Relaxed structures from a DFT study of the etch step (*Si)3Si(OH) + H2O(g) → (*Si)2Si(OH)2 + *SiH (H2O breaking the Si-Si back bond) on Si(111), with one H on each top Si atom

They can include metastable forms, forms that only their symmetry keeps from distorting, and reference structures, such as a clean host or a free molecule. Many lattices were held, and may come from another functional. Learned potentials proposed many of the starting structures, and made any amorphous part.

A slab (20 H, 2 O and 54 Si atoms), relaxed in r2SCAN+rVV10 with the first 27 atoms held:
76
Lattice="11.531 0 0 -5.7655 9.9861 0 0 0 25" pbc="T T F"
H 1.922 1.11 6
H 5.765 1.11 6
H 9.609 1.11 6
H 0 4.438 6
H 3.844 4.438 6
H 7.687 4.438 6
H -1.922 7.767 6
H 1.922 7.767 6
H 5.766 7.767 6
Si 1.922 1.11 7.496
Si 5.765 1.11 7.496
Si 9.609 1.11 7.496
Si 0 4.438 7.496
Si 3.844 4.438 7.496
Si 7.687 4.438 7.496
Si -1.922 7.767 7.496
Si 1.922 7.767 7.496
Si 5.766 7.767 7.496
Si 0 0 8.28
Si 3.844 0 8.28
Si 7.687 0 8.28
Si -1.922 3.329 8.28
Si 1.922 3.329 8.28
Si 5.766 3.329 8.28
Si -3.844 6.657 8.28
Si 0 6.657 8.28
Si 3.844 6.657 8.28
Si 0 -0.001 10.628
Si 7.688 0.002 10.63
Si 1.922 3.325 10.626
Si 5.768 3.327 10.629
Si 9.607 3.328 10.628
Si -3.845 6.657 10.63
Si 0.001 6.661 10.623
Si 3.847 6.659 10.628
Si -1.922 9.985 10.628
Si -0.001 2.218 11.413
Si 3.845 2.219 11.41
Si 7.688 2.219 11.425
Si -1.917 5.549 11.405
Si 1.924 5.546 11.399
Si 5.764 5.544 11.419
Si -3.843 8.877 11.417
Si 0.002 8.877 11.413
Si 3.845 8.877 11.417
Si -1.915 5.554 13.75
Si 1.925 5.553 13.745
Si 0.001 2.216 13.762
Si 3.852 2.221 13.761
Si 7.685 2.221 13.78
Si 5.777 5.551 13.775
Si -3.84 8.877 13.768
Si 0.003 8.883 13.762
Si 3.847 8.879 13.769
Si 1.927 1.113 14.521
Si 5.766 1.107 14.544
Si 9.611 1.111 14.532
Si 0.005 4.439 14.51
Si 3.847 4.447 14.52
Si 7.707 4.445 14.528
Si -1.914 7.768 14.523
Si 1.923 7.768 14.521
Si 5.769 7.772 14.533
H 1.925 1.119 16.017
H 5.754 1.084 16.033
H 9.62 1.111 16.027
H 0.008 4.443 16.009
H 7.744 4.473 16.017
H -1.92 7.751 16.018
H 1.919 7.755 16.016
H 5.773 7.775 16.027
O 3.887 4.496 16.2
H 3.064 4.276 16.649
H 5.295 3.717 17.223
O 5.975 3.199 17.682
H 6.407 3.829 18.265

A slab (20 H, 2 O and 54 Si atoms), relaxed in r2SCAN+rVV10 with the first 27 atoms held:
76
Lattice="11.531 0 0 -5.7655 9.9861 0 0 0 25" pbc="T T F"
H 1.922 1.11 6
H 5.765 1.11 6
H 9.609 1.11 6
H 0 4.438 6
H 3.844 4.438 6
H 7.687 4.438 6
H -1.922 7.767 6
H 1.922 7.767 6
H 5.766 7.767 6
Si 1.922 1.11 7.496
Si 5.765 1.11 7.496
Si 9.609 1.11 7.496
Si 0 4.438 7.496
Si 3.844 4.438 7.496
Si 7.687 4.438 7.496
Si -1.922 7.767 7.496
Si 1.922 7.767 7.496
Si 5.766 7.767 7.496
Si 0 0 8.28
Si 3.844 0 8.28
Si 7.687 0 8.28
Si -1.922 3.329 8.28
Si 1.922 3.329 8.28
Si 5.766 3.329 8.28
Si -3.844 6.657 8.28
Si 0 6.657 8.28
Si 3.844 6.657 8.28
Si 3.85 0.038 10.646
Si 1.918 3.326 10.643
Si 5.761 3.34 10.63
Si 9.597 3.319 10.626
Si 0.035 6.644 10.646
Si -3.787 6.694 10.581
Si 3.85 6.651 10.63
Si 1.91 9.98 10.629
Si 5.752 9.981 10.625
Si 5.837 5.59 11.301
Si -0.011 2.211 11.411
Si 7.671 2.212 11.414
Si -1.91 5.543 11.385
Si -3.841 8.892 11.389
Si -0.011 8.869 11.42
Si 3.83 8.868 11.415
Si 3.838 2.259 11.492
Si 1.955 5.522 11.489
Si 5.82 5.579 13.608
H 4.526 4.835 13.686
Si -2.012 5.532 13.721
Si -3.906 8.813 13.726
Si -0.046 2.189 13.758
Si 7.633 2.188 13.766
Si 3.79 8.848 13.767
Si -0.043 8.854 13.771
Si 3.771 2.185 13.877
Si 1.869 5.506 13.874
Si 1.848 1.009 14.517
Si 9.561 1.084 14.522
Si -0.122 4.426 14.487
Si 7.621 4.409 14.501
Si -1.975 7.739 14.507
Si 5.706 7.722 14.502
Si 5.722 1.076 14.563
Si 1.87 7.749 14.562
Si 3.303 4.121 15.178
H 1.797 0.946 16.01
H 9.577 1.093 16.018
H -0.199 4.411 15.987
H 7.623 4.474 15.991
O 4.583 4.788 16.003
H -1.989 7.726 16.003
H 5.757 7.684 15.993
H 5.784 1.051 16.057
H 1.882 7.808 16.056
H 1.507 3.417 16.428
O 2.436 3.646 16.514
H 4.427 4.762 16.954

A slab (20 H, 2 O and 54 Si atoms), relaxed in r2SCAN+rVV10 with the first 27 atoms held:
76
Lattice="11.531 0 0 -5.7655 9.9861 0 0 0 25" pbc="T T F"
H 1.922 1.11 6
H 5.765 1.11 6
H 9.609 1.11 6
H 0 4.438 6
H 3.844 4.438 6
H 7.687 4.438 6
H -1.922 7.767 6
H 1.922 7.767 6
H 5.766 7.767 6
Si 1.922 1.11 7.496
Si 5.765 1.11 7.496
Si 9.609 1.11 7.496
Si 0 4.438 7.496
Si 3.844 4.438 7.496
Si 7.687 4.438 7.496
Si -1.922 7.767 7.496
Si 1.922 7.767 7.496
Si 5.766 7.767 7.496
Si 0 0 8.28
Si 3.844 0 8.28
Si 7.687 0 8.28
Si -1.922 3.329 8.28
Si 1.922 3.329 8.28
Si 5.766 3.329 8.28
Si -3.844 6.657 8.28
Si 0 6.657 8.28
Si 3.844 6.657 8.28
Si 0 0.001 10.628
Si 3.845 0.002 10.623
Si 7.689 0.001 10.628
Si -1.92 3.328 10.629
Si 1.922 3.328 10.628
Si 5.768 3.329 10.628
Si 0.003 6.654 10.628
Si 3.845 6.656 10.629
Si 7.687 6.655 10.628
Si 0.002 2.219 11.418
Si 3.846 2.219 11.408
Si 7.69 2.219 11.417
Si -1.92 5.547 11.413
Si 1.927 5.545 11.418
Si 5.764 5.547 11.419
Si -3.841 8.877 11.404
Si 0 8.875 11.403
Si 3.845 8.875 11.415
Si -3.834 8.884 13.75
Si -0.007 8.882 13.749
Si 0.004 2.22 13.769
Si 3.844 2.211 13.754
Si 7.684 2.22 13.768
Si -1.92 5.543 13.763
Si 1.939 5.53 13.773
Si 5.755 5.531 13.773
Si 3.846 8.88 13.769
Si 1.926 1.108 14.528
Si 5.764 1.106 14.526
Si 9.61 1.114 14.527
Si 0.003 4.44 14.528
Si 7.69 4.439 14.529
Si -1.921 7.764 14.516
Si 1.912 7.764 14.493
Si 5.781 7.764 14.495
Si 3.847 4.403 14.58
H 1.928 1.093 16.021
H 5.762 1.091 16.019
H 9.61 1.106 16.023
H -0.006 4.441 16.023
H 7.699 4.44 16.023
H -1.921 7.774 16.012
H 1.864 7.806 15.995
H 5.83 7.806 15.996
O 3.845 4.242 16.213
H 3.846 5.061 16.757
H 3.084 7.105 17.288
H 4.611 7.106 17.297
O 3.846 6.59 17.585

A slab (20 H, 2 O and 54 Si atoms), relaxed in r2SCAN+rVV10 with the first 27 atoms held:
76
Lattice="11.531 0 0 -5.7655 9.9861 0 0 0 25" pbc="T T F"
H 1.922 1.11 6
H 5.765 1.11 6
H 9.609 1.11 6
H 0 4.438 6
H 3.844 4.438 6
H 7.687 4.438 6
H -1.922 7.767 6
H 1.922 7.767 6
H 5.766 7.767 6
Si 1.922 1.11 7.496
Si 5.765 1.11 7.496
Si 9.609 1.11 7.496
Si 0 4.438 7.496
Si 3.844 4.438 7.496
Si 7.687 4.438 7.496
Si -1.922 7.767 7.496
Si 1.922 7.767 7.496
Si 5.766 7.767 7.496
Si 0 0 8.28
Si 3.844 0 8.28
Si 7.687 0 8.28
Si -1.922 3.329 8.28
Si 1.922 3.329 8.28
Si 5.766 3.329 8.28
Si -3.844 6.657 8.28
Si 0 6.657 8.28
Si 3.844 6.657 8.28
Si 0.002 0.001 10.628
Si 3.841 0 10.625
Si 7.688 0.001 10.627
Si -1.921 3.328 10.629
Si 1.923 3.328 10.629
Si 5.766 3.328 10.626
Si -3.844 6.657 10.628
Si 0.004 6.653 10.63
Si 3.846 6.656 10.629
Si 0.001 2.219 11.417
Si 3.846 2.218 11.409
Si 7.688 2.22 11.415
Si -1.921 5.547 11.413
Si 1.929 5.545 11.423
Si 5.766 5.545 11.413
Si -3.844 8.875 11.416
Si -0.002 8.876 11.403
Si 3.846 8.877 11.409
Si -0.012 8.885 13.75
Si 0.003 2.219 13.768
Si 3.841 2.222 13.757
Si 7.684 2.221 13.765
Si -1.924 5.545 13.762
Si 1.935 5.533 13.782
Si 5.756 5.539 13.762
Si -3.848 8.877 13.767
Si 3.853 8.881 13.759
Si 1.926 1.109 14.528
Si 5.761 1.111 14.522
Si 9.608 1.113 14.523
Si -0.003 4.439 14.528
Si 7.685 4.441 14.525
Si -1.923 7.764 14.519
Si 1.916 7.776 14.484
Si 5.766 7.757 14.523
Si 3.855 4.421 14.581
H 1.926 1.107 16.022
H 5.763 1.095 16.016
H 9.608 1.104 16.019
H -0.014 4.438 16.023
H 7.693 4.441 16.02
H -1.911 7.767 16.015
H 1.902 7.842 15.988
H 5.76 7.765 16.019
O 3.93 4.339 16.22
H 3.27 4.821 16.763
H 1.879 6.502 17.204
O 2.135 5.728 17.727
H 2.559 6.089 18.513

A slab (20 H, 2 O and 54 Si atoms), relaxed in r2SCAN+rVV10 with the first 27 atoms held:
76
Lattice="11.531 0 0 -5.7655 9.9861 0 0 0 25" pbc="T T F"
H 1.922 1.11 6
H 5.765 1.11 6
H 9.609 1.11 6
H 0 4.438 6
H 3.844 4.438 6
H 7.687 4.438 6
H -1.922 7.767 6
H 1.922 7.767 6
H 5.766 7.767 6
Si 1.922 1.11 7.496
Si 5.765 1.11 7.496
Si 9.609 1.11 7.496
Si 0 4.438 7.496
Si 3.844 4.438 7.496
Si 7.687 4.438 7.496
Si -1.922 7.767 7.496
Si 1.922 7.767 7.496
Si 5.766 7.767 7.496
Si 0 0 8.28
Si 3.844 0 8.28
Si 7.687 0 8.28
Si -1.922 3.329 8.28
Si 1.922 3.329 8.28
Si 5.766 3.329 8.28
Si -3.844 6.657 8.28
Si 0 6.657 8.28
Si 3.844 6.657 8.28
Si 0.002 0 10.628
Si 3.844 0.002 10.632
Si -1.919 3.329 10.627
Si 1.924 3.325 10.629
Si 5.766 3.326 10.628
Si -3.841 6.659 10.627
Si -0.002 6.657 10.626
Si 3.845 6.659 10.626
Si 1.922 9.985 10.627
Si 0.001 2.218 11.416
Si 3.846 2.222 11.427
Si 7.691 2.218 11.41
Si -1.921 5.546 11.415
Si 1.924 5.546 11.403
Si 5.767 5.547 11.404
Si -3.842 8.876 11.418
Si 0.001 8.875 11.415
Si 3.846 8.877 11.412
Si 0.005 2.213 13.765
Si 3.844 2.205 13.787
Si 7.691 2.216 13.757
Si -1.92 5.546 13.766
Si 1.922 5.54 13.751
Si 5.768 5.544 13.752
Si -3.84 8.878 13.769
Si 0 8.873 13.765
Si 3.847 8.876 13.761
Si 5.779 1.103 14.53
Si 9.611 1.109 14.524
Si 0.002 4.433 14.523
Si 3.846 4.432 14.523
Si 7.688 4.434 14.519
Si -1.921 7.764 14.529
Si 1.926 7.761 14.513
Si 5.768 7.762 14.517
Si 1.916 1.103 14.55
H 1.899 1.094 16.04
H 5.809 1.091 16.022
H 9.6 1.107 16.019
H 0.008 4.439 16.017
H 7.683 4.434 16.015
H -1.918 7.764 16.024
H 1.934 7.751 16.011
H 5.758 7.753 16.014
O 3.846 4.369 16.201
H 3.766 5.209 16.665
H 3.794 2.815 17.308
O 3.732 1.992 17.818
H 4.586 1.916 18.253

A slab (20 H, 2 O and 54 Si atoms), relaxed in r2SCAN+rVV10 with the first 27 atoms held:
76
Lattice="11.531 0 0 -5.7655 9.9861 0 0 0 25" pbc="T T F"
H 1.922 1.11 6
H 5.765 1.11 6
H 9.609 1.11 6
H 0 4.438 6
H 3.844 4.438 6
H 7.687 4.438 6
H -1.922 7.767 6
H 1.922 7.767 6
H 5.766 7.767 6
Si 1.922 1.11 7.496
Si 5.765 1.11 7.496
Si 9.609 1.11 7.496
Si 0 4.438 7.496
Si 3.844 4.438 7.496
Si 7.687 4.438 7.496
Si -1.922 7.767 7.496
Si 1.922 7.767 7.496
Si 5.766 7.767 7.496
Si 0 0 8.28
Si 3.844 0 8.28
Si 7.687 0 8.28
Si -1.922 3.329 8.28
Si 1.922 3.329 8.28
Si 5.766 3.329 8.28
Si -3.844 6.657 8.28
Si 0 6.657 8.28
Si 3.844 6.657 8.28
Si 3.845 0.001 10.629
Si 11.53 0 10.628
Si 1.923 3.328 10.629
Si 5.766 3.326 10.628
Si 9.608 3.327 10.629
Si 0.004 6.656 10.628
Si 3.844 6.657 10.628
Si 7.686 6.658 10.623
Si 1.922 9.985 10.629
Si 0.001 2.22 11.414
Si 3.844 2.22 11.419
Si 7.688 2.217 11.417
Si -1.922 5.549 11.403
Si 1.926 5.544 11.418
Si 5.766 5.546 11.406
Si -3.843 8.876 11.408
Si 0.001 8.875 11.414
Si 3.844 8.876 11.417
Si -1.93 5.552 13.749
Si -0.003 2.218 13.768
Si 3.852 2.236 13.774
Si 7.685 2.221 13.768
Si 1.946 5.542 13.773
Si 5.772 5.551 13.751
Si -3.845 8.868 13.756
Si 0.005 8.877 13.764
Si 3.845 8.873 13.768
Si 1.929 1.103 14.499
Si 5.765 1.106 14.53
Si 9.606 1.107 14.527
Si -0.002 4.45 14.495
Si 7.689 4.442 14.524
Si -1.919 7.767 14.518
Si 1.923 7.763 14.528
Si 5.768 7.763 14.527
Si 3.878 4.452 14.577
H 1.919 1.05 16.001
H 5.771 1.097 16.024
H 9.611 1.108 16.023
H -0.06 4.464 15.996
H 7.699 4.452 16.018
H -1.923 7.754 16.013
H 1.92 7.769 16.023
H 5.776 7.759 16.021
O 4.02 4.533 16.21
H 3.322 4.108 16.758
H 1.826 2.497 17.27
H 1.195 3.881 17.404
O 1.996 3.384 17.611
